Relaxed structures: Pm-3n Nb3Pt(100) on Fm-3m KF(100)

1 cell of Nb3Pt(100) on 2 of KF(100), with [001] along [001]; the film is strained by +2.3% and +2.3% in the plane and −1.4% along its normal. The learned potential PET-MAD placed the film on the substrate, for up to three pairs of terminations. DFT then relaxed up to 6 Å on each side of the interface, with the rest of the substrate held and the rest of the film rigid, and the same atoms of each slab alone.

The interface (14 F, 14 K, 15 Nb and 5 Pt atoms), relaxed in r2SCAN+rVV10:
48
Lattice="3.7311 3.7311 0 -3.7311 3.7311 0 0 0 43.2" pbc="T T F"
K 0 0 6.843
K 0 3.731 6.843
F -1.866 5.595 6.866
F 1.865 5.595 6.866
F 0.004 0.005 9.477
K -1.856 1.873 9.489
F 0.004 3.736 9.477
K -1.856 5.604 9.489
K 0 0 12.133
F -1.866 1.866 12.133
F 1.866 1.866 12.133
K 0 3.731 12.133
F 0 0 14.771
K -1.866 1.866 14.771
K 1.866 1.866 14.771
F 0 3.731 14.771
K 0 0 17.41
F -1.866 1.866 17.41
F 1.866 1.866 17.41
K 0 3.731 17.41
K 1.865 1.871 19.981
F -0.004 0.009 20.069
K -1.87 1.874 20.073
F -0.001 3.737 20.051
F 1.862 1.873 22.437
K -0.006 3.741 22.723
K -0.016 0.021 22.8
F -1.899 1.903 23.16
Nb -1.855 1.858 25.337
Pt -0.095 0.099 26.367
Nb 0.753 2.982 26.521
Nb -1.067 4.802 26.511
Nb -1.989 1.994 27.818
Nb 0.807 1.083 28.97
Nb 2.652 2.93 28.971
Pt -0.146 3.882 29.053
Nb -2.013 2.016 30.319
Nb -1.075 4.813 31.549
Pt -0.138 0.148 31.554
Nb 0.792 2.94 31.552
Nb -2.007 2.008 32.884
Nb 0.795 1.085 34.044
Nb 2.656 2.943 34.039
Pt -0.143 3.876 34.043
Nb -1.994 2.016 35.515
Pt -0.134 0.139 36.418
Nb 0.791 2.958 36.474
Nb -1.059 4.803 36.475

The strained slab of Pm-3n Nb3Pt(100) alone (15 Nb and 5 Pt atoms), relaxed in r2SCAN+rVV10:
20
Lattice="3.7311 3.7311 0 -3.7311 3.7311 0 0 0 25.6" pbc="T T F"
Nb -1.965 1.971 7.218
Pt -0.155 0.16 8.248
Nb 0.703 3.034 8.393
Nb -1.117 4.853 8.385
Nb -2.041 2.048 9.632
Nb 0.747 1.146 10.838
Nb 2.591 2.99 10.84
Pt -0.202 3.939 10.929
Nb -2.069 2.072 12.201
Pt -0.195 0.205 13.417
Nb 0.735 2.998 13.415
Nb -1.131 4.87 13.412
Nb -2.064 2.065 14.747
Nb 0.738 1.143 15.907
Nb 2.599 3 15.903
Pt -0.199 3.933 15.906
Nb -2.051 2.073 17.378
Pt -0.19 0.196 18.281
Nb 0.735 3.015 18.338
Nb -1.115 4.86 18.338

The interface (14 F, 14 K, 15 Nb and 5 Pt atoms), relaxed in r2SCAN+rVV10:
48
Lattice="3.7311 3.7311 0 -3.7311 3.7311 0 0 0 43.2" pbc="T T F"
K 0 0 6.56
K 0 3.731 6.56
F -1.866 5.595 6.582
F 1.865 5.595 6.582
F 0.004 0.005 9.193
K -1.856 1.873 9.206
F 0.004 3.736 9.193
K -1.856 5.604 9.206
K 0 0 11.85
F -1.866 1.866 11.85
F 1.866 1.866 11.85
K 0 3.731 11.85
F 0 0 14.488
K -1.866 1.866 14.488
K 1.866 1.866 14.488
F 0 3.731 14.488
K 0 0 17.126
F -1.866 1.866 17.126
F 1.866 1.866 17.126
K 0 3.731 17.126
K -1.864 5.593 19.707
F -0.012 3.713 19.776
K 1.856 5.576 19.783
F 0.005 7.456 19.801
F -1.865 5.589 22.14
K -0.043 3.679 22.458
K -3.704 3.727 22.686
F 1.793 5.487 23.191
Nb 1.742 5.415 25.306
Pt -1.143 6.253 25.702
Nb -0.117 3.537 25.802
Nb -3.054 4.342 26.593
Pt -1.169 2.499 28.035
Nb 1.68 3.506 28.071
Nb -0.159 5.345 28.07
Nb -2.981 4.417 29.216
Nb -0.187 3.478 30.565
Nb 1.674 5.34 30.567
Pt -1.123 6.271 30.565
Nb -2.994 4.411 31.802
Pt -1.125 2.54 33.086
Nb 1.669 3.47 33.129
Nb -0.193 5.333 33.127
Nb -2.994 4.395 34.349
Nb -0.204 3.467 35.556
Nb 1.679 5.351 35.557
Pt -1.133 6.263 35.665
Nb -3.01 4.403 36.734

The strained slab of Pm-3n Nb3Pt(100) alone (15 Nb and 5 Pt atoms), relaxed in r2SCAN+rVV10:
20
Lattice="3.7311 3.7311 0 -3.7311 3.7311 0 0 0 25.6" pbc="T T F"
Nb -0.211 3.45 7.197
Nb 1.645 5.307 7.198
Pt -1.155 6.24 7.333
Nb -3.018 4.374 8.196
Pt -1.144 2.507 9.63
Nb 1.64 3.454 9.69
Nb -0.198 5.291 9.686
Nb -3.012 4.372 10.843
Nb -0.208 3.443 12.178
Nb 1.652 5.305 12.179
Pt -1.145 6.236 12.178
Nb -3.016 4.376 13.414
Pt -1.146 2.505 14.699
Nb 1.647 3.435 14.742
Nb -0.214 5.298 14.739
Nb -3.016 4.36 15.961
Nb -0.226 3.432 17.168
Nb 1.657 5.316 17.169
Pt -1.155 6.228 17.277
Nb -3.032 4.368 18.346
